Relaxed surfaces of Sr3Si2GeO9 (C2/c)

Miller indices refer to the conventional cell with roughly a = 12.3 Å, b = 7.2 Å, c = 11.0 Å, beta = 111.5°. A slab's termination, or an adsorbate's site, needn't be the most stable one. Unless it was free, the lattice is the bulk crystal's, which may come from another functional.

A (10-1) slab (6 Ge, 54 O, 12 Si and 18 Sr atoms), relaxed in r2SCAN+rVV10:
90
Lattice="7.1616 0 0 0 13.1878 0 0 0 30.1603" pbc="T T F"
O 6.184 5.022 7.822
O 4.559 11.616 7.822
Sr 5.483 0.441 8.777
Sr 5.259 7.035 8.777
Si 6.75 4.187 9.023
Si 3.993 10.781 9.023
O 1.261 4.165 9.148
O 2.32 10.759 9.148
O 6.353 2.667 9.396
O 3.084 6.46 9.37
O 4.389 9.261 9.396
O 0.497 13.054 9.37
Ge 2.362 5.13 10.153
Ge 1.219 11.724 10.153
Sr 1.666 1.874 10.391
O 6.237 5.058 10.397
Sr 1.915 8.468 10.391
O 4.506 11.652 10.397
O 4.245 0.993 10.991
O 6.498 7.586 10.991
O 3.109 3.919 11.115
O 0.471 10.513 11.115
O 1.358 6.014 11.377
O 2.223 12.608 11.377
Si 6.865 6.109 11.511
Si 3.878 12.703 11.511
Sr 5.284 3.114 11.79
Sr 5.458 9.708 11.79
O 0.645 2.308 12.491
O 2.935 8.901 12.491
O 6.505 5.497 12.94
O 4.237 12.091 12.94
Sr 1.795 4.585 13.51
Sr 1.786 11.179 13.51
Si 0.287 1.562 13.861
Si 3.293 8.156 13.861
O 5.787 1.623 13.974
O 4.955 8.217 13.974
O 4 3.73 14.095
O 6.743 10.324 14.095
O 0.71 0.076 14.244
O 2.871 6.67 14.244
O 0.888 2.529 15.08
Ge 4.697 2.529 15.08
Sr 5.371 5.826 15.08
O 2.692 9.123 15.08
Ge 6.046 9.123 15.08
Sr 5.371 12.42 15.08
O 0.71 4.982 15.916
O 2.871 11.575 15.916
O 4 1.327 16.065
O 6.743 7.921 16.065
O 5.787 3.435 16.186
O 4.955 10.029 16.186
Si 0.287 3.495 16.299
Si 3.293 10.089 16.299
Sr 1.795 0.473 16.65
Sr 1.786 7.066 16.65
O 4.237 6.154 17.22
O 6.505 12.748 17.22
O 0.645 2.75 17.669
O 2.935 9.344 17.669
Sr 5.284 1.943 18.37
Sr 5.458 8.537 18.37
Si 3.878 5.542 18.65
Si 6.865 12.136 18.65
O 2.223 5.637 18.784
O 1.358 12.231 18.784
O 3.109 1.138 19.045
O 0.471 7.732 19.045
O 4.245 4.065 19.169
O 6.498 10.659 19.169
O 6.237 -0.001 19.764
Sr 1.666 3.184 19.769
O 4.506 6.593 19.764
Sr 1.915 9.778 19.769
Ge 1.219 6.521 20.007
Ge 2.362 13.115 20.007
O 6.353 2.39 20.764
O 0.497 5.191 20.791
O 4.389 8.984 20.764
O 3.084 11.785 20.791
O 1.261 0.892 21.012
O 2.32 7.486 21.012
Si 6.75 0.87 21.137
Si 3.993 7.464 21.137
Sr 5.483 4.616 21.383
Sr 5.259 11.21 21.383
O 6.184 0.035 22.338
O 4.559 6.629 22.338

A (11-1) slab (4 Ge, 36 O, 8 Si and 12 Sr atoms), relaxed in r2SCAN+rVV10:
60
Lattice="7.126 0 0 0.0616 11.057 0 0 0 28.2063" pbc="T T F"
O 1.022 8.506 7.813
O 1.32 5.811 8.796
Si 1.539 7.395 8.797
O 3.191 7.517 9.109
Sr 7.037 10.058 9.27
Sr 3.518 4.949 9.416
O 5.804 3.871 9.524
O 5.004 9.264 10.007
O 0.79 7.857 10.271
Si 4.199 7.935 10.333
O 6.002 0.919 10.529
Ge 5.593 2.578 10.598
O 4.879 6.556 10.812
O 3.794 2.523 10.884
Sr 7.14 5.514 11.026
Sr 3.741 10.977 11.384
O 2.257 4.509 11.601
O 3.255 8.408 11.635
O 1.223 10.23 11.597
Ge 1.472 8.527 11.76
O 6.321 3.112 12.167
Si 2.914 3.16 12.16
O 2.159 1.907 12.795
O 1.084 7.381 12.949
Sr 0.051 0.772 13.116
Sr 3.645 6.362 13.203
O 3.991 3.632 13.342
O 4.757 10.798 13.514
Si 5.641 3.704 13.567
O 5.999 5.247 13.682
O 4.716 8.149 14.524
Si 5.074 9.692 14.64
O 5.957 2.598 14.692
O 6.724 9.765 14.864
Sr 7.07 7.035 15.004
Sr 3.476 1.567 15.09
O 2.505 6.015 15.257
O 1.368 0.432 15.411
Si 0.675 10.237 16.046
O 4.394 10.284 16.04
Ge 2.117 4.869 16.446
O 2.365 3.167 16.609
O 0.334 4.988 16.571
O 1.332 8.887 16.606
Sr 6.973 2.42 16.822
Sr 3.575 7.882 17.181
O 6.921 10.874 17.323
O 5.836 6.84 17.395
Ge 5.122 10.818 17.609
O 4.651 1.421 17.678
O 2.799 5.539 17.935
Si 6.516 5.462 17.874
O 5.711 4.133 18.199
O 4.911 9.525 18.682
Sr 0.071 8.447 18.791
Sr 3.678 3.338 18.937
O 0.398 5.879 19.098
Si 2.049 6.001 19.409
O 2.269 7.585 19.41
O 2.567 4.89 20.393

A (110) slab (8 Ge, 72 O, 16 Si and 24 Sr atoms), relaxed in r2SCAN+rVV10:
120
Lattice="10.9943 0 0 4.4926 13.5253 0 0 0 27.5505" pbc="T T F"
O 3.502 7.641 7.797
O 1.25 0.249 7.853
Sr 3.369 10.056 7.877
O 6.507 6.654 8.302
O 8.777 13.435 8.429
Ge 2.719 0.601 8.611
Ge 5.008 7.39 8.579
O 7.668 3.528 8.842
O 5.523 9.157 8.783
O 9.844 10.302 8.813
Sr 5.832 1.782 8.901
O 3.195 2.338 8.88
Sr 8.093 8.559 8.863
O 12.566 9.615 9.213
O 10.377 2.683 9.48
Si 8.825 2.882 9.722
Si 11.026 9.683 9.661
Sr 10.745 0.233 9.811
Sr 12.895 6.783 9.796
O 10.573 8.086 9.929
O 4.415 11.203 9.866
O 8.244 1.303 9.986
Si 3.318 3.277 10.234
O 2.376 4.553 10.204
O 4.525 6.846 10.23
Si 5.547 10.101 10.171
O 2.296 0.057 10.346
O 4.909 3.418 10.503
Sr 6.659 5.196 10.547
O 7.1 10.288 10.483
Sr 8.879 12.062 10.562
O 8.35 7.084 10.86
O 6.1 0.26 10.987
O 11.057 10.445 11.138
O 8.743 3.716 11.184
Si 9.905 7.243 11.224
Si 7.657 0.471 11.301
O 4.938 9.192 11.423
O 2.748 2.38 11.534
O 10.96 6.089 11.495
O 13.219 12.848 11.585
Sr 11.399 3.676 11.676
Si 4.388 7.626 11.698
Si 2.187 0.835 11.799
Sr 13.612 10.484 11.781
O 2.811 7.787 11.965
O 0.615 0.978 12.111
O 9.953 8.249 12.544
O 7.72 1.484 12.62
O 5.439 6.966 12.684
O 3.238 0.155 12.785
Ge 8.24 3.206 12.818
Sr 7.311 8.765 12.826
Ge 10.474 9.952 12.765
Sr 5.098 1.986 12.851
O 9.039 10.823 13.028
O 6.791 4.069 13.058
O 9.671 3.06 13.731
Sr 12.109 7.128 13.749
O 11.901 9.838 13.692
Sr 9.879 0.456 13.802
O 12.317 4.524 13.82
O 14.58 11.271 13.859
O 4.204 3.515 14.493
O 6.447 10.286 14.522
Ge 2.755 4.378 14.732
Sr 5.897 5.598 14.7
Sr 8.176 12.344 14.725
O 7.757 7.429 14.765
Ge 5.013 11.157 14.785
O 5.555 0.618 14.867
O 3.274 6.1 14.931
O 5.534 12.86 15.007
O 10.379 6.606 15.439
O 12.676 13.322 15.586
Si 8.807 6.749 15.752
Sr 12.869 10.625 15.77
Sr 10.59 3.908 15.875
Si 11.099 13.484 15.853
O 8.246 5.204 16.017
O 13.262 8.261 15.966
O 11.029 1.495 16.055
O 10.549 11.917 16.127
Si 3.337 7.113 16.25
Si 1.09 0.341 16.326
O 2.251 3.868 16.366
O 4.43 10.665 16.412
O 4.894 7.324 16.563
O 2.645 0.5 16.69
Sr 4.335 2.388 17.003
O 6.085 4.166 17.047
Sr 6.608 9.048 16.988
O 8.387 10.821 17.067
O 8.698 7.527 17.204
O 6.469 0.738 17.32
O 8.618 3.031 17.346
Si 7.677 4.307 17.317
Si 9.939 11.009 17.379
O 2.75 6.281 17.564
O 4.914 13.023 17.621
Sr 11.244 7.351 17.74
O 11.072 9.907 17.685
Sr 9.093 0.801 17.755
Si 2.17 4.702 17.828
Si 4.461 11.427 17.89
O 11.611 4.901 18.071
O 13.916 11.494 18.338
Sr 5.163 5.802 18.65
O 3.326 4.056 18.709
O 7.8 5.246 18.671
O 5.643 10.808 18.737
Sr 7.394 12.55 18.687
O 9.964 11.952 18.768
Ge 8.276 6.983 18.939
Ge 5.986 0.194 18.971
O 6.71 7.675 19.121
O 4.487 0.93 19.249
O 9.744 7.336 19.698
Sr 12.118 11.054 19.673
O 11.985 13.468 19.754

A (100) slab (4 Ge, 36 O, 8 Si and 12 Sr atoms), relaxed in r2SCAN+rVV10:
60
Lattice="7.1616 0 0 0 10.9943 0 0 0 26.8737" pbc="T T F"
Sr 1.481 9.877 7.861
O 0.998 5.744 8.068
O 6.489 10.937 8.078
Si 6.836 1.107 9.132
Si 0.307 6.658 9.133
O 1.376 1.05 9.155
O 6.483 2.641 9.167
O 5.802 6.62 9.225
O 0.611 8.26 9.205
Sr 1.655 3.83 9.51
O 3.151 10.099 9.71
Sr 5.413 9.163 9.801
O 3.838 4.602 10.158
Ge 2.473 0.495 10.475
Ge 4.701 6.011 10.506
O 6.297 0.465 10.592
O 0.858 6.098 10.62
O 3.171 1.886 11.136
O 4.049 7.484 11.128
Sr 5.335 2.93 11.463
Sr 1.824 8.282 11.679
O 1.424 10.865 11.792
O 5.785 5.509 11.879
O 0.667 3.88 11.98
Si 0.276 5.432 12.028
Si 6.931 10.895 12.025
O 6.49 9.357 12.113
O 6.609 1.008 13.119
O 0.69 6.47 13.17
Sr 1.812 2.186 13.381
Sr 5.392 7.567 13.493
O 4.271 3.282 13.704
O 3.028 8.745 13.755
O 2.91 0.396 14.761
Si 3.857 4.321 14.846
Si 3.35 9.852 14.849
O 4.248 5.872 14.893
O 2.204 4.244 14.995
O 5.005 9.882 15.082
Sr 5.405 1.47 15.195
Sr 1.754 6.822 15.411
O 0.468 2.269 15.745
O 6.752 7.867 15.738
O 4.439 3.655 16.254
O 2.716 9.288 16.281
Ge 1.121 3.741 16.368
Ge 6.054 9.257 16.399
O 0.258 5.151 16.716
Sr 1.832 0.59 17.073
O 6.732 10.647 17.164
Sr 5.236 5.923 17.363
O 2.222 3.133 17.649
O 4.191 1.493 17.669
Si 3.888 3.094 17.741
O 2.902 7.112 17.707
Si 3.255 8.646 17.741
O 4.956 8.703 17.719
O 4.578 4.009 18.806
O 2.908 9.809 18.796
Sr 5.062 10.87 19.012

A (001) slab (8 Ge, 72 O, 16 Si and 24 Sr atoms), relaxed in r2SCAN+rVV10 with the first 66 atoms held:
120
Lattice="7.126 0 0 0.0714 12.3835 0 0 0 35.8751" pbc="T T F"
Sr 0.097 2.014 12.819
Sr 3.611 4.101 12.819
Sr 0.183 6.119 12.819
Sr 3.696 8.206 12.819
Sr 0.083 10.293 12.819
Sr 3.781 12.311 12.819
O 2.541 2.157 13.827
O 6.139 8.349 13.827
O 6.105 3.945 13.9
O 2.578 10.137 13.9
O 2.335 6.099 14.008
O 5.934 12.291 14.008
Si 5.786 4.558 15.341
Si 2.258 10.749 15.341
O 0.439 1.306 15.394
Ge 2.221 1.532 15.378
O 4.135 4.826 15.378
Si 3.085 6.127 15.415
O 6.506 6.064 15.362
O 4.037 7.498 15.394
Ge 5.819 7.724 15.378
O 0.608 11.017 15.378
O 2.978 12.255 15.362
Si 6.684 12.319 15.415
O 6.133 3.892 16.749
O 2.606 10.084 16.749
O 2.606 2.12 16.929
O 2.395 6.101 16.856
O 6.204 8.311 16.929
O 5.994 12.293 16.856
Sr 0.09 2.032 17.938
Sr 3.765 4.011 17.938
Sr 0.164 6.117 17.938
Sr 3.688 8.223 17.938
Sr 0.238 10.203 17.938
Sr 3.762 12.309 17.938
O 1.249 3.923 18.946
O 4.848 10.115 18.946
O 5.059 6.133 19.019
O 1.531 12.325 19.019
O 4.848 2.151 19.127
O 1.32 8.343 19.127
O 6.846 1.217 20.497
Si 5.195 1.485 20.534
Ge 1.634 4.511 20.497
O 3.416 4.736 20.481
Si 4.368 6.107 20.46
O 0.948 6.171 20.513
O 3.318 7.409 20.497
Si 1.668 7.677 20.534
Ge 5.233 10.703 20.497
O 7.015 10.928 20.481
Si 0.841 12.299 20.46
O 4.546 12.363 20.513
O 5.118 6.135 21.867
O 1.591 12.327 21.867
O 4.876 2.098 21.975
O 1.314 3.886 22.048
O 1.348 8.29 21.975
O 4.913 10.077 22.048
Sr 0.244 1.942 23.056
Sr 3.757 4.029 23.056
Sr 0.145 6.115 23.056
Sr 3.843 8.134 23.056
Sr 0.23 10.22 23.056
Sr 3.743 12.307 23.056
Sr 7.078 10.43 8.072
Sr 2.559 6.382 8.217
O 1.141 8.282 8.61
O 4.602 1.834 8.665
Sr 2.306 2.035 8.771
O 5.031 10.32 8.839
O 1.075 0.008 8.901
O 1.669 4.35 8.928
O 4.625 6.394 9.024
O 7.039 2.776 10.008
Ge 5.264 2.464 10.102
Si 0.705 4.223 10.219
Ge 1.576 8.705 10.233
Si 4.28 10.273 10.228
O 6.799 5.484 10.267
Si 5.139 5.651 10.324
O 3.323 8.909 10.29
O 3.21 11.555 10.32
Si 1.595 11.801 10.33
O 4.544 4.095 10.361
O 0.826 10.331 10.38
O 5.037 10.297 11.644
O 1.214 0.151 11.708
O 4.956 1.757 11.65
O 1.419 4.115 11.65
O 1.233 7.981 11.73
O 4.813 6.233 11.793
O 2.693 10.445 24.145
O 6.239 12.193 24.083
O 2.436 1.927 24.225
O 6.025 4.286 24.225
O 2.64 5.892 24.167
O 6.015 8.13 24.231
O 6.436 1.948 25.515
Si 2.331 6.625 25.545
O 3.101 8.096 25.495
Si 5.842 0.392 25.551
O 4.182 0.559 25.608
O 0.716 6.872 25.555
Si 6.772 8.154 25.647
O 0.603 9.518 25.585
Ge 2.35 9.721 25.642
Si 3.149 1.819 25.656
Ge 5.717 3.579 25.773
O 3.941 3.267 25.867
O 2.186 1.693 26.947
O 6.427 12.033 26.851
O 2.779 6.035 26.974
O 6.021 8.107 27.036
Sr 1.548 4.008 27.104
O 6.379 4.209 27.21
O 2.785 10.145 27.265
Sr 1.367 12.044 27.658
Sr 3.974 7.996 27.803

A (10-1) slab (10 Ge, 90 O, 20 Si and 30 Sr atoms), relaxed in r2SCAN+rVV10 with the first 54 atoms held:
150
Lattice="7.1616 0 0 0 13.1878 0 0 0 39.7256" pbc="T T F"
O 0.715 4.977 15.921
O 2.866 11.571 15.921
O 4.02 1.301 16.029
O 6.723 7.895 16.029
O 5.812 3.416 16.198
O 4.931 10.01 16.198
Si 0.314 3.485 16.316
Si 3.267 10.079 16.316
Sr 1.802 0.485 16.624
Sr 1.779 7.079 16.624
O 4.264 6.207 17.265
O 6.478 12.801 17.265
O 0.683 2.734 17.678
O 2.898 9.328 17.678
Sr 5.36 1.862 18.319
Sr 5.382 8.456 18.319
Si 3.895 5.456 18.627
Si 6.848 12.05 18.627
O 2.231 5.525 18.745
O 1.35 12.119 18.745
O 3.142 1.046 18.914
O 0.439 7.64 18.914
O 4.296 3.964 19.022
O 6.447 10.558 19.022
Sr 1.79 3.115 19.863
Ge 1.14 6.412 19.863
O 4.492 6.412 19.863
Sr 1.79 9.709 19.863
Ge 2.441 13.006 19.863
O 6.25 13.006 19.863
O 6.447 2.267 20.704
O 4.296 8.861 20.704
O 0.439 5.185 20.811
O 3.142 11.778 20.811
O 1.35 0.706 20.981
O 2.231 7.3 20.981
Si 6.848 0.774 21.098
Si 3.895 7.368 21.098
Sr 5.382 4.369 21.407
Sr 5.36 10.963 21.407
O 2.898 3.497 22.048
O 0.683 10.091 22.048
O 6.478 0.023 22.46
O 4.264 6.617 22.46
Sr 1.779 5.745 23.101
Sr 1.802 12.339 23.101
Si 3.267 2.746 23.41
Si 0.314 9.34 23.41
O 4.931 2.815 23.527
O 5.812 9.409 23.527
O 6.723 4.93 23.697
O 4.02 11.524 23.697
O 2.866 1.254 23.804
O 0.715 7.848 23.804
O 6.186 5.029 7.824
O 4.556 11.623 7.824
Sr 5.484 0.446 8.782
Sr 5.258 7.04 8.782
Si 6.752 4.193 9.025
Si 3.991 10.786 9.025
O 1.263 4.171 9.151
O 2.318 10.765 9.151
O 6.355 2.673 9.396
O 3.081 6.467 9.37
O 4.387 9.267 9.396
O 0.499 13.06 9.37
Ge 2.362 5.136 10.157
Ge 1.218 11.73 10.157
Sr 1.673 1.879 10.389
O 6.238 5.064 10.399
Sr 1.908 8.473 10.389
O 4.505 11.658 10.399
O 4.245 0.998 10.997
O 6.497 7.592 10.997
O 3.114 3.926 11.117
O 0.466 10.52 11.117
O 1.358 6.019 11.381
O 2.222 12.613 11.381
Si 6.866 6.114 11.515
Si 3.877 12.708 11.515
Sr 5.29 3.12 11.793
Sr 5.453 9.714 11.793
O 0.662 2.31 12.488
O 2.919 8.904 12.488
O 6.505 5.5 12.944
O 4.237 12.094 12.944
Sr 1.801 4.581 13.513
Sr 1.78 11.175 13.513
Si 0.298 1.565 13.857
Si 3.283 8.159 13.857
O 5.8 1.634 13.96
O 4.943 8.228 13.96
O 4.012 3.742 14.111
O 6.731 10.336 14.111
O 0.709 0.076 14.243
O 2.872 6.67 14.243
O 0.906 2.527 15.078
Ge 4.716 2.531 15.079
Sr 5.38 5.821 15.085
O 2.675 9.121 15.078
Ge 6.026 9.125 15.079
Sr 5.362 12.415 15.085
Sr 5.362 0.41 24.64
O 2.675 3.704 24.648
Ge 6.026 3.7 24.646
Sr 5.38 7.004 24.64
O 0.906 10.298 24.648
Ge 4.716 10.294 24.646
O 2.872 6.155 25.483
O 0.709 12.749 25.483
O 6.731 2.489 25.615
O 4.012 9.082 25.615
O 4.943 4.597 25.765
O 5.8 11.191 25.765
Si 3.283 4.665 25.868
Si 0.298 11.259 25.868
Sr 1.78 1.65 26.213
Sr 1.801 8.244 26.213
O 4.237 0.731 26.782
O 6.505 7.325 26.782
O 2.919 3.921 27.237
O 0.662 10.514 27.237
Sr 5.453 3.111 27.933
Sr 5.29 9.705 27.933
Si 3.877 0.117 28.211
Si 6.866 6.711 28.211
O 2.222 0.212 28.344
O 1.358 6.806 28.344
O 0.466 2.305 28.609
O 3.114 8.899 28.609
O 6.497 5.233 28.729
O 4.245 11.827 28.729
O 4.505 1.167 29.326
Sr 1.908 4.352 29.337
O 6.238 7.761 29.326
Sr 1.673 10.946 29.337
Ge 1.218 1.095 29.569
Ge 2.362 7.689 29.569
O 4.387 3.558 30.33
O 6.355 10.152 30.33
O 3.081 6.358 30.355
O 0.499 12.952 30.355
O 2.318 2.06 30.574
O 1.263 8.654 30.574
Si 3.991 2.038 30.701
Si 6.752 8.632 30.701
Sr 5.258 5.785 30.943
Sr 5.484 12.379 30.943
O 4.556 1.202 31.901
O 6.186 7.795 31.901
